Relaxed structures: I4/mmm In(001) on Pm-3m ErMg(110)

11 cells of In(001) on 6 of ErMg(110), with [210] along [001]; the film is strained by +2.5% and −3.3% in the plane and +1.3% along its normal. The learned potential PET-MAD placed the film on the substrate, for up to three pairs of terminations. DFT then relaxed up to 6 Å on each side of the interface, with the rest of the substrate held and the rest of the film rigid, and the same atoms of each slab alone.

The interface (Er30In55Mg30), relaxed in r2SCAN+rVV10:
115
Lattice="-7.497 0 0 -3.7485 -15.9036 0 0 0 35.84" pbc="T T F"
Mg -9.373 -13.263 6.545
Mg -5.624 -13.263 6.545
Mg -9.373 -7.962 6.545
Mg -5.624 -7.962 6.545
Mg -5.624 -2.66 6.545
Mg -1.876 -2.66 6.545
Er -7.498 -10.613 6.699
Er -3.749 -10.613 6.699
Er -7.498 -5.312 6.699
Er -3.749 -5.312 6.699
Er -7.498 -0.011 6.699
Er -3.749 -0.011 6.699
Er -7.502 -13.255 9.234
Er -3.754 -13.255 9.234
Er -7.502 -7.954 9.234
Er -3.754 -7.954 9.234
Er -7.502 -2.652 9.234
Er -3.753 -2.652 9.234
Mg -9.371 -10.602 9.318
Mg -5.623 -10.602 9.318
Mg -5.623 -5.301 9.318
Mg -1.874 -5.301 9.318
Mg -5.623 0 9.318
Mg -1.874 0 9.318
Mg -9.371 -13.253 11.968
Mg -5.623 -13.253 11.968
Er -7.497 -10.602 11.968
Er -3.749 -10.602 11.968
Mg -5.623 -7.952 11.968
Mg -1.874 -7.952 11.968
Er -7.497 -5.301 11.968
Er -3.749 -5.301 11.968
Mg -5.623 -2.651 11.968
Mg -1.874 -2.651 11.968
Er -3.749 0 11.968
Er 0 0 11.968
Mg -9.306 -15.886 14.592
Mg -5.681 -15.878 14.578
Er -3.742 -13.225 14.648
Mg -9.347 -10.556 14.589
Mg -5.663 -10.582 14.603
Er -7.467 -7.931 14.601
Er -3.771 -7.913 14.592
Mg -5.667 -5.271 14.627
Mg -1.829 -5.297 14.629
Er -3.75 -2.656 14.626
Er -7.506 -2.624 14.631
Er -7.507 -13.215 14.682
Er -3.762 -10.379 17.12
Er -7.493 -0.105 17.064
Mg -9.207 -7.893 17.178
Er -3.74 -5.413 17.177
Er -7.453 -15.688 17.311
Er -7.553 -10.7 17.29
Mg -5.826 -7.909 17.319
Er -7.5 -5.116 17.337
Mg -5.387 -2.605 17.322
Mg -2.084 -2.619 17.305
Mg -9.652 -13.208 17.385
Mg -5.358 -13.172 17.366
In -7.483 -13.172 19.482
In -3.67 -7.927 19.507
In -7.434 -2.439 19.5
In -9.587 -15.512 19.636
In -5.231 -15.334 19.669
In -5.561 -10.561 19.692
In -5.45 -5.092 19.734
In -9.719 -10.935 19.766
In -7.742 -7.926 19.788
In -2.033 -4.937 19.812
In -3.577 -1.889 19.907
In -10.578 -14.016 22.034
In -5.693 -8.326 22.097
In -7.277 -5.422 22.095
In -4.325 -11.253 22.245
In -2.76 -6.781 22.219
In -4.16 -3.896 22.217
In -1.168 -2.461 22.202
In -7.559 -12.458 22.29
In -8.884 -9.569 22.288
In -5.515 -1.004 22.299
In -6.134 -15.387 22.41
In -8.375 -14.723 24.615
In -5.308 -13.277 24.615
In -9.738 -11.831 24.615
In -6.671 -10.385 24.615
In -3.604 -8.939 24.615
In -8.034 -7.494 24.615
In -4.967 -6.048 24.615
In -1.9 -4.602 24.615
In -6.33 -3.156 24.615
In -3.263 -1.711 24.615
In -0.197 -0.265 24.615
In -6.16 -15.453 26.973
In -10.59 -14.007 26.973
In -7.523 -12.561 26.973
In -4.456 -11.115 26.973
In -8.886 -9.669 26.973
In -5.819 -8.224 26.973
In -2.752 -6.778 26.973
In -7.182 -5.332 26.973
In -4.115 -3.886 26.973
In -1.048 -2.441 26.973
In -5.478 -0.995 26.973
In -8.374 -14.725 29.349
In -5.307 -13.279 29.349
In -9.737 -11.833 29.349
In -6.67 -10.387 29.349
In -3.603 -8.941 29.349
In -8.033 -7.496 29.349
In -4.966 -6.05 29.349
In -1.899 -4.604 29.349
In -6.33 -3.158 29.349
In -3.263 -1.712 29.349
In -0.196 -0.267 29.349

The strained slab of I4/mmm In(001) alone (In55), relaxed in r2SCAN+rVV10:
55
Lattice="-7.497 0 0 -3.7485 -15.9036 0 0 0 23.04" pbc="T T F"
In -8.374 -14.682 6.722
In -5.307 -13.237 6.722
In -9.737 -11.791 6.722
In -6.67 -10.345 6.722
In -3.603 -8.899 6.722
In -8.034 -7.453 6.722
In -4.966 -6.008 6.722
In -1.899 -4.562 6.722
In -6.33 -3.116 6.722
In -3.263 -1.67 6.722
In -0.196 -0.224 6.722
In -6.159 -15.407 9.131
In -10.589 -13.961 9.131
In -7.522 -12.515 9.131
In -4.455 -11.069 9.131
In -8.885 -9.623 9.131
In -5.818 -8.178 9.131
In -2.751 -6.732 9.131
In -7.181 -5.286 9.131
In -4.114 -3.84 9.131
In -1.048 -2.395 9.131
In -5.478 -0.949 9.131
In -8.373 -14.683 11.52
In -5.306 -13.237 11.52
In -9.736 -11.791 11.52
In -6.669 -10.345 11.52
In -3.602 -8.899 11.52
In -8.032 -7.454 11.52
In -4.965 -6.008 11.52
In -1.898 -4.562 11.52
In -6.329 -3.116 11.52
In -3.261 -1.671 11.52
In -0.195 -0.225 11.52
In -6.158 -15.413 13.878
In -10.588 -13.967 13.878
In -7.521 -12.521 13.878
In -4.454 -11.075 13.878
In -8.884 -9.629 13.878
In -5.817 -8.184 13.878
In -2.75 -6.738 13.878
In -7.18 -5.292 13.878
In -4.113 -3.846 13.878
In -1.046 -2.401 13.878
In -5.476 -0.955 13.878
In -8.372 -14.685 16.254
In -5.305 -13.239 16.254
In -9.735 -11.793 16.254
In -6.668 -10.347 16.254
In -3.601 -8.901 16.254
In -8.031 -7.456 16.254
In -4.965 -6.01 16.254
In -1.898 -4.564 16.254
In -6.328 -3.118 16.254
In -3.261 -1.673 16.254
In -0.194 -0.227 16.254
